Relaxed structures: Immm LiC(101) on I-42d CuGaS2(110)

5 cells of LiC(101) on 2 of CuGaS2(110), with [10-1] along [1-11]; the film is strained by +4.7% and −2.9% in the plane and −0.1% along its normal. The learned potential PET-MAD placed the film on the substrate, for up to three pairs of terminations. DFT then relaxed up to 6 Å on each side of the interface, with the rest of the substrate held and the rest of the film rigid, and the same atoms of each slab alone.

The interface (70 C, 24 Cu, 24 Ga, 70 Li and 48 S atoms), relaxed in r2SCAN+rVV10:
236
Lattice="6.4373 0 0 2.3081 12.1945 0 0 0 56" pbc="T T F"
S 3.248 2.337 6.896
S 7.621 8.434 6.896
S 5.389 5.406 7.22
S 3.324 11.504 7.22
Ga 2.928 0.373 7.74
Cu 5.068 3.237 7.749
Ga 7.301 6.471 7.74
Cu 3.003 9.334 7.749
Cu 2.353 2.87 8.917
Cu 6.726 8.968 8.917
S 6.526 2.283 9.128
S 2.195 5.25 9.095
Ga 4.312 6.092 9.093
S 4.461 8.38 9.128
S 6.568 11.347 9.095
Ga 8.684 12.189 9.093
S 3.263 2.287 10.961
Ga 5.424 3.061 10.972
S 5.42 5.346 10.979
Cu 7.58 6.093 10.957
S 7.636 8.384 10.961
Ga 3.359 9.158 10.972
S 3.355 11.443 10.979
Cu 5.516 12.19 10.957
Cu 0 0 12.848
S 6.467 2.285 12.849
Ga 2.186 3.049 12.848
S 2.218 5.337 12.846
Cu 4.373 6.097 12.848
S 4.402 8.382 12.849
Ga 6.559 9.146 12.848
S 6.59 11.434 12.846
Ga 3.219 0 14.723
S 3.25 2.288 14.725
Cu 5.405 3.049 14.723
S 5.434 5.334 14.722
Ga 1.154 6.097 14.723
S 7.623 8.385 14.725
Cu 3.34 9.146 14.723
S 3.37 11.431 14.722
Ga 0 0 16.599
S 6.469 2.288 16.597
Cu 2.186 3.049 16.599
S 2.216 5.334 16.601
Ga 4.373 6.097 16.599
S 4.404 8.385 16.597
Cu 6.559 9.146 16.599
S 6.588 11.431 16.601
Cu 3.219 0 18.475
S 3.248 2.285 18.473
Ga 5.405 3.049 18.475
S 5.436 5.337 18.477
Cu 1.154 6.097 18.475
S 7.621 8.382 18.473
Ga 3.34 9.146 18.475
S 3.372 11.434 18.477
S 2.218 5.337 20.349
S 6.59 11.434 20.349
Cu 0 0 20.351
S 6.467 2.285 20.352
Ga 2.186 3.049 20.351
Cu 4.373 6.097 20.351
S 4.402 8.382 20.352
Ga 6.559 9.146 20.351
Ga 3.219 0 22.227
S 3.25 2.288 22.228
Cu 5.405 3.049 22.227
S 5.434 5.334 22.225
Ga 1.154 6.097 22.227
S 7.623 8.385 22.228
Cu 3.34 9.146 22.227
S 3.37 11.431 22.225
Ga 0.006 0.012 24.093
S 6.489 2.295 24.082
Cu 2.204 3.061 24.109
S 2.217 5.343 24.106
Ga 4.375 6.094 24.093
S 4.384 8.381 24.091
Cu 6.544 9.145 24.111
S 6.596 11.434 24.113
S 5.493 5.334 25.947
Ga 3.27 9.138 25.939
S 3.426 11.421 25.948
S 3.285 2.271 25.954
Ga 5.429 3.042 25.969
Cu 1.23 6.105 26.022
S 7.546 8.399 26.036
Cu 5.637 12.174 26.071
Cu 3.973 6.186 27.307
Cu 6.077 0.076 27.368
S 6.524 2.24 27.8
Ga 2.249 3.093 27.81
S 4.287 8.37 27.825
Ga 6.439 9.227 27.876
S 2.084 5.315 27.963
S 6.475 11.461 28.072
Li 2.41 0.193 29.371
C 3.091 2.451 29.529
C 6.939 8.716 29.734
Li 2.854 8.955 29.781
Li 5.796 1.936 30.086
Li 5.646 6.639 30.113
Li 2.357 4.606 30.206
C 0.714 0.003 30.731
C 3.604 2.289 30.655
C 3.376 10.994 30.697
C 6.788 3.734 30.977
C 6.779 4.984 30.961
C 3.637 6.097 31.026
C 3.676 7.344 30.985
C 6.884 8.777 30.977
Li 7.638 10.939 31.316
Li 1.473 1.962 31.539
Li 4.696 4.295 31.603
Li 1.469 6.79 31.61
Li 4.519 9.231 31.565
Li 4.004 1.814 32.89
Li 3.347 11.57 32.993
Li 7.031 4.268 33.149
Li 6.769 9.004 33.145
Li 3.716 6.678 33.19
C 7.486 12.178 33.606
C 1.939 1.21 33.741
C 7.656 10.938 33.668
C 1.788 2.452 33.77
C 4.926 3.62 33.803
C 4.677 8.543 33.832
C 4.521 9.783 33.756
C 4.836 4.867 33.869
C 1.592 6.071 33.861
C 1.494 7.317 33.857
Li 6.096 1.834 34.459
Li 2.733 4.279 34.523
Li 5.805 6.719 34.543
Li 2.423 9.192 34.497
Li 5.429 11.64 34.466
Li 2.037 1.799 36.055
Li 5.073 4.238 36.055
Li 1.673 6.677 36.055
Li 4.709 9.116 36.055
Li 7.746 11.555 36.055
C 3.155 0.001 36.755
C 6.421 1.216 36.777
C 6.192 2.44 36.755
C 3.021 3.655 36.777
C 2.791 4.879 36.755
C 6.057 6.093 36.777
C 5.827 7.318 36.755
C 2.656 8.532 36.777
C 2.427 9.757 36.755
C 5.693 10.971 36.777
Li 4.145 1.856 37.477
Li 7.181 4.295 37.477
Li 3.781 6.734 37.477
Li 6.817 9.173 37.477
Li 3.416 11.612 37.477
Li 6.471 1.799 39.023
Li 3.07 4.238 39.023
Li 6.107 6.677 39.023
Li 2.706 9.116 39.023
Li 5.742 11.555 39.023
C 1.152 0.001 39.723
C 4.418 1.216 39.745
C 4.189 2.44 39.723
C 1.018 3.655 39.745
C 7.225 4.879 39.723
C 4.054 6.093 39.745
C 3.824 7.318 39.723
C 7.091 8.532 39.745
C 6.861 9.757 39.723
C 3.69 10.971 39.745
Li 2.142 1.856 40.446
Li 5.178 4.295 40.446
Li 1.778 6.734 40.446
Li 4.814 9.173 40.446
Li 7.851 11.612 40.446
Li 4.468 1.799 41.992
Li 1.067 4.238 41.992
Li 4.104 6.677 41.992
Li 7.14 9.116 41.992
Li 3.739 11.555 41.992
C 5.586 0.001 42.692
C 2.415 1.216 42.714
C 2.186 2.44 42.692
C 5.452 3.655 42.714
C 5.222 4.879 42.692
C 2.051 6.093 42.714
C 1.821 7.318 42.692
C 5.088 8.532 42.714
C 4.858 9.757 42.692
C 8.124 10.971 42.714
Li 6.576 1.856 43.415
Li 3.175 4.295 43.415
Li 6.212 6.734 43.415
Li 2.811 9.173 43.415
Li 5.848 11.612 43.415
Li 2.455 1.772 44.953
Li 5.492 4.211 44.953
Li 2.091 6.65 44.953
Li 5.127 9.089 44.953
Li 8.164 11.528 44.953
C 0.36 1.188 45.667
C 6.652 2.428 45.65
C 3.396 3.627 45.667
C 3.252 4.867 45.65
C 6.433 6.066 45.667
C 6.288 7.306 45.65
C 3.032 8.505 45.667
C 2.887 9.745 45.65
C 6.069 10.944 45.667
C 5.924 12.183 45.65
Li 4.568 1.852 46.386
Li 1.168 4.29 46.386
Li 4.204 6.729 46.386
Li 7.241 9.168 46.386
Li 3.84 11.607 46.386
Li 0.439 1.785 47.931
Li 3.475 4.224 47.931
Li 6.512 6.663 47.931
Li 3.111 9.102 47.931
Li 6.148 11.541 47.931
C 4.684 2.429 48.628
C 1.283 4.868 48.628
C 4.32 7.307 48.628
C 7.356 9.746 48.628
C 3.956 12.185 48.628
C 4.819 1.187 48.651
C 1.419 3.626 48.651
C 4.455 6.065 48.651
C 7.492 8.504 48.651
C 4.091 10.943 48.651
Li 2.647 1.837 49.149
Li 5.684 4.276 49.149
Li 2.283 6.715 49.149
Li 5.319 9.154 49.149
Li 8.356 11.593 49.149

The strained slab of Immm LiC(101) alone (70 C and 70 Li atoms), relaxed in r2SCAN+rVV10:
140
Lattice="6.4373 0 0 2.3081 12.1945 0 0 0 32" pbc="T T F"
Li 6.013 1.776 6.569
Li 2.612 4.215 6.569
Li 5.648 6.654 6.568
Li 2.247 9.092 6.568
Li 5.284 11.531 6.569
C 3.959 1.179 7.087
C 3.826 2.422 7.059
C 6.995 3.618 7.087
C 6.862 4.861 7.059
C 3.594 6.056 7.087
C 3.461 7.3 7.059
C 6.631 8.495 7.087
C 6.498 9.739 7.059
C 3.23 10.934 7.087
C 3.097 12.178 7.06
Li 1.752 1.823 7.795
Li 4.789 4.261 7.795
Li 1.388 6.7 7.795
Li 4.424 9.139 7.795
Li 7.461 11.578 7.795
Li 4.062 1.769 9.348
Li 7.098 4.208 9.348
Li 3.697 6.647 9.348
Li 6.734 9.086 9.348
Li 3.333 11.525 9.348
C 1.965 1.182 10.066
C 1.828 2.426 10.053
C 5.001 3.621 10.066
C 4.865 4.865 10.052
C 1.6 6.06 10.066
C 1.464 7.304 10.052
C 4.637 8.499 10.066
C 4.5 9.743 10.052
C 7.673 10.938 10.066
C 7.537 12.181 10.053
Li 6.165 1.837 10.776
Li 2.764 4.276 10.776
Li 5.8 6.715 10.776
Li 2.4 9.153 10.776
Li 5.436 11.592 10.776
Li 2.057 1.764 12.32
Li 5.094 4.203 12.32
Li 1.693 6.642 12.32
Li 4.729 9.081 12.32
Li 7.766 11.52 12.32
C 6.442 1.18 13.042
C 6.212 2.405 13.02
C 3.041 3.619 13.042
C 2.811 4.844 13.02
C 6.078 6.058 13.042
C 5.848 7.283 13.02
C 2.677 8.497 13.042
C 2.447 9.722 13.02
C 5.713 10.936 13.042
C 5.484 12.161 13.02
Li 4.165 1.821 13.743
Li 7.202 4.26 13.743
Li 3.801 6.699 13.743
Li 6.838 9.138 13.743
Li 3.437 11.577 13.743
Li 6.491 1.764 15.289
Li 3.091 4.203 15.289
Li 6.127 6.642 15.289
Li 2.726 9.081 15.289
Li 5.763 11.52 15.289
C 4.439 1.18 16.011
C 4.209 2.405 15.989
C 1.038 3.619 16.011
C 7.246 4.844 15.989
C 4.074 6.058 16.011
C 3.845 7.283 15.989
C 7.111 8.497 16.011
C 6.881 9.722 15.989
C 3.71 10.936 16.011
C 3.481 12.161 15.989
Li 2.162 1.821 16.711
Li 5.199 4.26 16.711
Li 1.798 6.699 16.711
Li 4.834 9.138 16.711
Li 7.871 11.577 16.711
Li 4.488 1.764 18.258
Li 1.088 4.203 18.258
Li 4.124 6.642 18.258
Li 7.161 9.081 18.258
Li 3.76 11.52 18.258
C 2.436 1.18 18.98
C 2.206 2.405 18.957
C 5.472 3.619 18.98
C 5.242 4.844 18.957
C 2.071 6.058 18.98
C 1.842 7.283 18.957
C 5.108 8.497 18.98
C 4.878 9.722 18.957
C 8.144 10.936 18.98
C 7.915 12.161 18.957
Li 6.596 1.821 19.68
Li 3.196 4.26 19.68
Li 6.232 6.699 19.68
Li 2.831 9.138 19.68
Li 5.868 11.577 19.68
Li 2.475 1.737 21.218
Li 5.512 4.176 21.218
Li 2.111 6.615 21.218
Li 5.148 9.054 21.218
Li 8.184 11.492 21.218
C 0.38 1.153 21.932
C 6.673 2.393 21.916
C 3.417 3.591 21.932
C 3.272 4.831 21.916
C 6.454 6.03 21.932
C 6.308 7.27 21.916
C 3.053 8.469 21.932
C 2.908 9.709 21.916
C 6.089 10.908 21.932
C 5.944 12.148 21.916
Li 4.589 1.816 22.651
Li 1.188 4.255 22.651
Li 4.224 6.694 22.651
Li 7.261 9.133 22.651
Li 3.86 11.572 22.651
Li 0.459 1.75 24.196
Li 3.496 4.189 24.196
Li 6.532 6.628 24.196
Li 3.132 9.067 24.196
Li 6.168 11.506 24.196
C 4.84 1.152 24.917
C 4.704 2.394 24.893
C 1.439 3.591 24.917
C 1.304 4.833 24.893
C 4.476 6.03 24.917
C 4.34 7.272 24.893
C 7.512 8.469 24.917
C 7.377 9.711 24.893
C 4.112 10.908 24.917
C 3.976 12.15 24.893
Li 2.667 1.802 25.414
Li 5.704 4.241 25.414
Li 2.303 6.679 25.414
Li 5.34 9.118 25.414
Li 8.376 11.557 25.414
